Relaxed structures from a DFT study of these cases:
- MoCl5 adsorbed on bare NiSi(010), in the setting Pnma, whose b is the shortest axis
- the reaction MoCl5 → MoCl4* + Cl* on bare NiSi(010), in the setting Pnma, whose b is the shortest axis

They can include metastable forms and reference structures, such as a clean host or a free molecule. Learned potentials proposed many of the starting structures, and made any amorphous part.

A slab (Cl5MoNi40Si40, net moment 2 μB), relaxed in r2SCAN+rVV10 with the first 32 atoms held:
86
Lattice="10.1792 0 0 0 11.0949 0 0 0 25" pbc="T T F"
Si 4.181 0.468 6
Si 9.271 0.468 6
Si 1.636 2.305 6
Si 6.726 2.305 6
Ni 5.048 3.819 6
Ni 10.138 3.819 6
Ni 2.504 4.502 6
Ni 7.593 4.502 6
Si 4.181 6.016 6
Si 9.271 6.016 6
Si 1.636 7.853 6
Si 6.726 7.853 6
Ni 5.048 9.367 6
Ni 10.138 9.367 6
Ni 2.504 10.049 6
Ni 7.593 10.049 6
Ni 2.586 1.046 7.674
Ni 7.676 1.046 7.674
Ni 0.041 1.728 7.674
Ni 5.131 1.728 7.674
Si 3.453 3.242 7.674
Si 8.543 3.242 7.674
Si 0.908 5.079 7.674
Si 5.998 5.079 7.674
Ni 2.586 6.593 7.674
Ni 7.676 6.593 7.674
Ni 0.041 7.276 7.674
Ni 5.131 7.276 7.674
Si 3.453 8.79 7.674
Si 8.543 8.79 7.674
Si 0.908 10.626 7.674
Si 5.998 10.626 7.674
Si 4.175 5.826 9.17
Si 9.262 5.83 9.185
Si 1.644 8.025 9.193
Si 6.718 8.039 9.179
Ni 2.464 4.404 9.333
Si 4.15 0.569 9.403
Si 9.257 0.552 9.388
Si 1.656 2.199 9.44
Si 6.724 2.199 9.425
Ni 5.032 3.718 9.355
Ni 10.13 3.715 9.366
Ni 7.547 4.389 9.387
Ni 4.999 9.487 9.389
Ni 10.118 9.473 9.385
Ni 2.481 10.146 9.366
Ni 7.577 10.154 9.373
Ni 2.593 6.603 10.617
Ni 7.643 6.6 10.598
Ni 0.045 7.247 10.598
Ni 5.102 7.265 10.554
Si 0.906 5.152 10.912
Si 8.517 8.69 10.886
Si 5.901 5.149 10.958
Si 3.38 8.744 10.971
Ni 0.03 1.669 11.133
Ni 5.104 1.689 11.166
Si 3.472 3.348 11.151
Si 8.638 3.307 11.167
Si 1.004 10.538 11.216
Si 6.056 10.585 11.164
Ni 2.587 1.109 11.323
Ni 7.661 1.116 11.28
Ni 5.064 8.923 12.446
Si 6.652 2.818 12.53
Ni 7.581 4.932 12.458
Si 4.266 6.496 12.511
Si 1.676 7.429 12.536
Ni 10.09 8.936 12.475
Ni 10.081 4.229 12.616
Ni 2.443 5.001 12.597
Si 9.343 6.453 12.58
Si 6.865 7.491 12.556
Ni 7.571 9.719 12.578
Si 4.213 0.025 12.658
Si 9.281 0.098 12.666
Si 1.55 2.698 12.651
Ni 4.901 4.207 12.732
Ni 2.449 9.667 12.805
Cl 9.903 1.012 14.575
Mo 2.366 1.23 14.557
Cl 3.487 3.653 14.554
Cl 4.79 0.708 14.681
Cl 2.057 9.978 15.007
Cl 2.104 1.748 16.784

A slab (Cl5MoNi40Si40, net moment 2 μB), relaxed in r2SCAN+rVV10 with the first 32 atoms held:
86
Lattice="10.1792 0 0 0 11.0949 0 0 0 25" pbc="T T F"
Si 4.181 0.468 6
Si 9.271 0.468 6
Si 1.636 2.305 6
Si 6.726 2.305 6
Ni 5.048 3.819 6
Ni 10.138 3.819 6
Ni 2.504 4.502 6
Ni 7.593 4.502 6
Si 4.181 6.016 6
Si 9.271 6.016 6
Si 1.636 7.853 6
Si 6.726 7.853 6
Ni 5.048 9.367 6
Ni 10.138 9.367 6
Ni 2.504 10.049 6
Ni 7.593 10.049 6
Ni 2.586 1.046 7.674
Ni 7.676 1.046 7.674
Ni 0.041 1.728 7.674
Ni 5.131 1.728 7.674
Si 3.453 3.242 7.674
Si 8.543 3.242 7.674
Si 0.908 5.079 7.674
Si 5.998 5.079 7.674
Ni 2.586 6.593 7.674
Ni 7.676 6.593 7.674
Ni 0.041 7.276 7.674
Ni 5.131 7.276 7.674
Si 3.453 8.79 7.674
Si 8.543 8.79 7.674
Si 0.908 10.626 7.674
Si 5.998 10.626 7.674
Si 4.176 5.826 9.17
Si 9.262 5.83 9.185
Si 1.644 8.025 9.193
Si 6.718 8.039 9.179
Ni 2.464 4.404 9.333
Si 4.149 0.569 9.404
Si 9.257 0.552 9.388
Si 1.656 2.199 9.44
Si 6.724 2.199 9.425
Ni 5.032 3.718 9.355
Ni 10.13 3.715 9.366
Ni 7.547 4.389 9.387
Ni 4.999 9.487 9.389
Ni 10.118 9.473 9.385
Ni 2.481 10.146 9.366
Ni 7.577 10.155 9.374
Ni 2.594 6.603 10.617
Ni 7.643 6.6 10.599
Ni 0.045 7.247 10.598
Ni 5.102 7.265 10.554
Si 0.906 5.151 10.912
Si 8.517 8.69 10.885
Si 5.901 5.149 10.958
Si 3.38 8.744 10.971
Ni 0.03 1.669 11.133
Ni 5.104 1.689 11.167
Si 3.471 3.348 11.151
Si 8.638 3.306 11.167
Si 1.005 10.538 11.216
Si 6.054 10.585 11.164
Ni 2.587 1.11 11.322
Ni 7.661 1.116 11.28
Ni 5.064 8.924 12.446
Si 6.652 2.818 12.53
Ni 7.581 4.931 12.458
Si 4.267 6.496 12.511
Si 1.676 7.428 12.535
Ni 10.09 8.936 12.474
Ni 10.081 4.228 12.615
Ni 2.443 5.002 12.596
Si 9.343 6.452 12.58
Si 6.865 7.492 12.556
Ni 7.571 9.72 12.576
Si 4.211 0.026 12.661
Si 9.282 0.098 12.665
Si 1.55 2.698 12.652
Ni 4.9 4.207 12.732
Ni 2.449 9.666 12.805
Cl 9.904 1.012 14.576
Mo 2.365 1.227 14.556
Cl 3.485 3.656 14.552
Cl 4.791 0.709 14.681
Cl 2.056 9.975 15.006
Cl 2.112 1.743 16.784

A slab (Cl5MoNi40Si40, net moment 1.9 μB), relaxed in r2SCAN+rVV10 with the first 32 atoms held:
86
Lattice="10.1792 0 0 0 11.0949 0 0 0 25" pbc="T T F"
Si 4.181 0.468 6
Si 9.271 0.468 6
Si 1.636 2.305 6
Si 6.726 2.305 6
Ni 5.048 3.819 6
Ni 10.138 3.819 6
Ni 2.504 4.502 6
Ni 7.593 4.502 6
Si 4.181 6.016 6
Si 9.271 6.016 6
Si 1.636 7.853 6
Si 6.726 7.853 6
Ni 5.048 9.367 6
Ni 10.138 9.367 6
Ni 2.504 10.049 6
Ni 7.593 10.049 6
Ni 2.586 1.046 7.674
Ni 7.676 1.046 7.674
Ni 0.041 1.728 7.674
Ni 5.131 1.728 7.674
Si 3.453 3.242 7.674
Si 8.543 3.242 7.674
Si 0.908 5.079 7.674
Si 5.998 5.079 7.674
Ni 2.586 6.593 7.674
Ni 7.676 6.593 7.674
Ni 0.041 7.276 7.674
Ni 5.131 7.276 7.674
Si 3.453 8.79 7.674
Si 8.543 8.79 7.674
Si 0.908 10.626 7.674
Si 5.998 10.626 7.674
Si 4.18 5.816 9.169
Si 9.252 5.823 9.179
Si 6.719 8.044 9.176
Si 1.634 8.058 9.165
Ni 2.484 10.166 9.34
Si 4.171 0.577 9.428
Si 9.282 0.578 9.421
Si 1.631 2.202 9.413
Si 6.71 2.208 9.397
Ni 5.029 3.712 9.35
Ni 10.12 3.707 9.373
Ni 2.47 4.388 9.378
Ni 7.543 4.375 9.406
Ni 5.002 9.481 9.367
Ni 10.115 9.494 9.4
Ni 7.587 10.158 9.369
Ni 2.58 6.63 10.548
Ni 7.637 6.594 10.582
Ni 0.04 7.261 10.568
Ni 5.104 7.257 10.551
Si 0.879 5.18 10.874
Si 3.39 8.742 10.93
Si 8.502 8.675 10.886
Si 5.902 5.136 10.96
Ni 2.597 1.144 11.222
Ni 7.651 1.088 11.182
Ni 5.117 1.697 11.218
Si 8.593 3.27 11.196
Si 3.55 3.364 11.215
Si 1.132 10.503 11.248
Si 6.019 10.573 11.157
Ni 0.044 1.664 11.257
Ni 7.571 4.899 12.448
Ni 5.054 8.919 12.443
Ni 2.451 4.99 12.457
Si 9.318 6.444 12.534
Si 4.239 6.482 12.502
Si 1.719 7.407 12.541
Ni 10.121 8.895 12.465
Si 9.26 11.048 12.468
Si 1.584 2.772 12.631
Ni 10.067 4.238 12.578
Si 6.818 7.436 12.552
Ni 7.527 9.672 12.571
Si 4.201 0.076 12.701
Si 6.667 2.706 12.674
Ni 4.965 4.231 12.801
Ni 2.528 9.596 12.793
Cl 6.794 1.612 14.604
Mo 4.245 1.619 14.704
Cl 1.819 2.178 14.74
Cl 3.107 10.336 14.933
Cl 4.603 3.98 15.012
Cl 4.408 1.27 16.97

A slab (Cl5MoNi40Si40, net moment 2.1 μB), relaxed in r2SCAN+rVV10 with the first 32 atoms held:
86
Lattice="10.1792 0 0 0 11.0949 0 0 0 25" pbc="T T F"
Si 4.181 0.468 6
Si 9.271 0.468 6
Si 1.636 2.305 6
Si 6.726 2.305 6
Ni 5.048 3.819 6
Ni 10.138 3.819 6
Ni 2.504 4.502 6
Ni 7.593 4.502 6
Si 4.181 6.016 6
Si 9.271 6.016 6
Si 1.636 7.853 6
Si 6.726 7.853 6
Ni 5.048 9.367 6
Ni 10.138 9.367 6
Ni 2.504 10.049 6
Ni 7.593 10.049 6
Ni 2.586 1.046 7.674
Ni 7.676 1.046 7.674
Ni 0.041 1.728 7.674
Ni 5.131 1.728 7.674
Si 3.453 3.242 7.674
Si 8.543 3.242 7.674
Si 0.908 5.079 7.674
Si 5.998 5.079 7.674
Ni 2.586 6.593 7.674
Ni 7.676 6.593 7.674
Ni 0.041 7.276 7.674
Ni 5.131 7.276 7.674
Si 3.453 8.79 7.674
Si 8.543 8.79 7.674
Si 0.908 10.626 7.674
Si 5.998 10.626 7.674
Si 4.14 5.827 9.172
Si 9.281 5.812 9.181
Si 1.658 8.002 9.202
Si 6.723 8.06 9.158
Si 9.252 0.547 9.378
Si 4.151 0.585 9.414
Si 1.643 2.2 9.419
Si 6.721 2.208 9.421
Ni 5.022 3.725 9.375
Ni 10.126 3.712 9.37
Ni 2.442 4.394 9.37
Ni 7.568 4.385 9.397
Ni 5.007 9.506 9.388
Ni 10.118 9.464 9.363
Ni 2.488 10.139 9.371
Ni 7.562 10.169 9.378
Ni 5.12 7.273 10.518
Ni 7.671 6.623 10.563
Ni 0.044 7.247 10.557
Ni 2.569 6.575 10.691
Si 5.955 5.196 10.88
Si 3.412 8.702 10.91
Si 8.522 8.714 10.87
Si 0.874 5.114 11.021
Ni 0.021 1.635 11.132
Ni 5.084 1.726 11.186
Si 3.417 3.358 11.229
Si 0.948 10.567 11.179
Si 6.023 10.622 11.195
Ni 2.567 1.093 11.255
Ni 7.663 1.133 11.264
Si 8.77 3.391 11.255
Ni 5.027 8.927 12.438
Si 6.693 2.837 12.469
Ni 7.566 4.994 12.459
Si 4.308 6.493 12.498
Si 9.296 6.58 12.508
Si 6.813 7.48 12.53
Ni 10.098 8.937 12.462
Si 1.508 2.685 12.617
Ni 4.971 4.236 12.581
Si 1.705 7.481 12.607
Ni 2.445 9.695 12.602
Ni 7.55 9.705 12.566
Si 4.157 0.079 12.717
Si 9.251 0.095 12.671
Ni 2.46 5.107 12.78
Ni 10.071 4.395 12.902
Cl 4.683 0.73 14.622
Cl 9.697 0.852 14.694
Mo 1.125 2.889 14.991
Cl 9.459 4.294 15.081
Cl 2.762 4.628 15.078
Cl 2.037 1.678 16.692

A slab (Cl5MoNi40Si40, net moment 2.9 μB), relaxed in r2SCAN+rVV10 with the first 32 atoms held:
86
Lattice="10.1792 0 0 0 11.0949 0 0 0 25" pbc="T T F"
Si 4.181 0.468 6
Si 9.271 0.468 6
Si 1.636 2.305 6
Si 6.726 2.305 6
Ni 5.048 3.819 6
Ni 10.138 3.819 6
Ni 2.504 4.502 6
Ni 7.593 4.502 6
Si 4.181 6.016 6
Si 9.271 6.016 6
Si 1.636 7.853 6
Si 6.726 7.853 6
Ni 5.048 9.367 6
Ni 10.138 9.367 6
Ni 2.504 10.049 6
Ni 7.593 10.049 6
Ni 2.586 1.046 7.674
Ni 7.676 1.046 7.674
Ni 0.041 1.728 7.674
Ni 5.131 1.728 7.674
Si 3.453 3.242 7.674
Si 8.543 3.242 7.674
Si 0.908 5.079 7.674
Si 5.998 5.079 7.674
Ni 2.586 6.593 7.674
Ni 7.676 6.593 7.674
Ni 0.041 7.276 7.674
Ni 5.131 7.276 7.674
Si 3.453 8.79 7.674
Si 8.543 8.79 7.674
Si 0.908 10.626 7.674
Si 5.998 10.626 7.674
Si 4.175 5.786 9.143
Si 9.254 5.789 9.142
Si 1.623 8.096 9.14
Si 6.702 8.075 9.157
Si 4.159 0.6 9.432
Si 9.266 0.599 9.435
Ni 5.03 3.68 9.375
Ni 10.121 3.677 9.373
Ni 2.463 4.354 9.374
Ni 7.548 4.362 9.375
Ni 4.986 9.511 9.398
Ni 10.102 9.516 9.397
Ni 2.471 10.196 9.389
Ni 7.574 10.185 9.382
Si 1.636 2.155 9.458
Si 6.722 2.161 9.452
Ni 2.564 6.623 10.452
Ni 7.652 6.607 10.521
Ni 0.018 7.252 10.492
Ni 5.086 7.257 10.508
Si 0.865 5.176 10.842
Si 5.938 5.181 10.867
Si 3.361 8.719 10.933
Si 8.496 8.69 10.854
Si 3.502 3.328 11.207
Si 8.628 3.297 11.188
Si 6.03 10.576 11.205
Ni 7.657 1.099 11.326
Ni 0.034 1.649 11.267
Ni 5.081 1.662 11.257
Si 1.052 10.483 11.284
Ni 2.546 1.136 11.389
Ni 7.558 4.969 12.431
Ni 2.469 5.062 12.413
Si 1.644 7.321 12.413
Ni 10.073 8.844 12.435
Ni 5.038 8.876 12.418
Si 4.275 6.487 12.514
Si 9.299 6.508 12.509
Si 6.806 7.41 12.512
Si 6.669 2.812 12.574
Si 1.582 2.872 12.648
Ni 4.982 4.259 12.604
Ni 10.053 4.312 12.59
Ni 7.533 9.632 12.578
Si 4.128 11.041 12.714
Si 9.26 11.069 12.657
Ni 2.446 9.475 12.852
Cl 9.856 0.485 14.736
Mo 2.181 0.384 14.814
Cl 4.664 0.546 14.775
Cl 2.105 2.849 14.785
Cl 2.241 9.115 15.091
Cl 2.115 0.622 17.116

A slab (Cl5MoNi40Si40, net moment 1.9 μB), relaxed in r2SCAN+rVV10 with the first 32 atoms held:
86
Lattice="10.1792 0 0 0 11.0949 0 0 0 25" pbc="T T F"
Si 4.181 0.468 6
Si 9.271 0.468 6
Si 1.636 2.305 6
Si 6.726 2.305 6
Ni 5.048 3.819 6
Ni 10.138 3.819 6
Ni 2.504 4.502 6
Ni 7.593 4.502 6
Si 4.181 6.016 6
Si 9.271 6.016 6
Si 1.636 7.853 6
Si 6.726 7.853 6
Ni 5.048 9.367 6
Ni 10.138 9.367 6
Ni 2.504 10.049 6
Ni 7.593 10.049 6
Ni 2.586 1.046 7.674
Ni 7.676 1.046 7.674
Ni 0.041 1.728 7.674
Ni 5.131 1.728 7.674
Si 3.453 3.242 7.674
Si 8.543 3.242 7.674
Si 0.908 5.079 7.674
Si 5.998 5.079 7.674
Ni 2.586 6.593 7.674
Ni 7.676 6.593 7.674
Ni 0.041 7.276 7.674
Ni 5.131 7.276 7.674
Si 3.453 8.79 7.674
Si 8.543 8.79 7.674
Si 0.908 10.626 7.674
Si 5.998 10.626 7.674
Si 4.18 5.816 9.169
Si 9.252 5.823 9.179
Si 6.719 8.045 9.176
Si 1.634 8.059 9.165
Ni 2.484 10.166 9.34
Si 4.171 0.577 9.428
Si 9.282 0.579 9.421
Si 1.631 2.202 9.414
Si 6.71 2.207 9.397
Ni 5.029 3.712 9.35
Ni 10.12 3.706 9.373
Ni 2.47 4.387 9.378
Ni 7.543 4.375 9.406
Ni 5.002 9.481 9.367
Ni 10.115 9.495 9.4
Ni 7.587 10.158 9.369
Ni 2.58 6.63 10.548
Ni 7.637 6.594 10.582
Ni 0.039 7.261 10.567
Ni 5.103 7.258 10.55
Si 0.879 5.18 10.873
Si 3.39 8.742 10.93
Si 8.502 8.676 10.886
Si 5.902 5.137 10.959
Ni 2.597 1.144 11.224
Ni 7.65 1.088 11.183
Ni 5.117 1.697 11.218
Si 8.592 3.269 11.197
Si 3.551 3.364 11.215
Si 1.133 10.503 11.249
Si 6.02 10.572 11.157
Ni 0.044 1.664 11.258
Ni 7.57 4.899 12.447
Ni 5.054 8.918 12.443
Ni 2.45 4.99 12.456
Si 9.318 6.445 12.533
Si 4.239 6.482 12.501
Si 1.719 7.407 12.541
Ni 10.121 8.895 12.464
Si 9.26 11.048 12.467
Si 1.586 2.772 12.633
Ni 10.068 4.238 12.578
Si 6.818 7.436 12.552
Ni 7.527 9.671 12.571
Si 4.202 0.074 12.701
Si 6.666 2.706 12.675
Ni 4.965 4.234 12.799
Ni 2.528 9.595 12.794
Cl 6.787 1.615 14.604
Mo 4.238 1.619 14.697
Cl 1.816 2.177 14.741
Cl 3.106 10.344 14.932
Cl 4.604 3.979 15.009
Cl 4.414 1.275 16.962
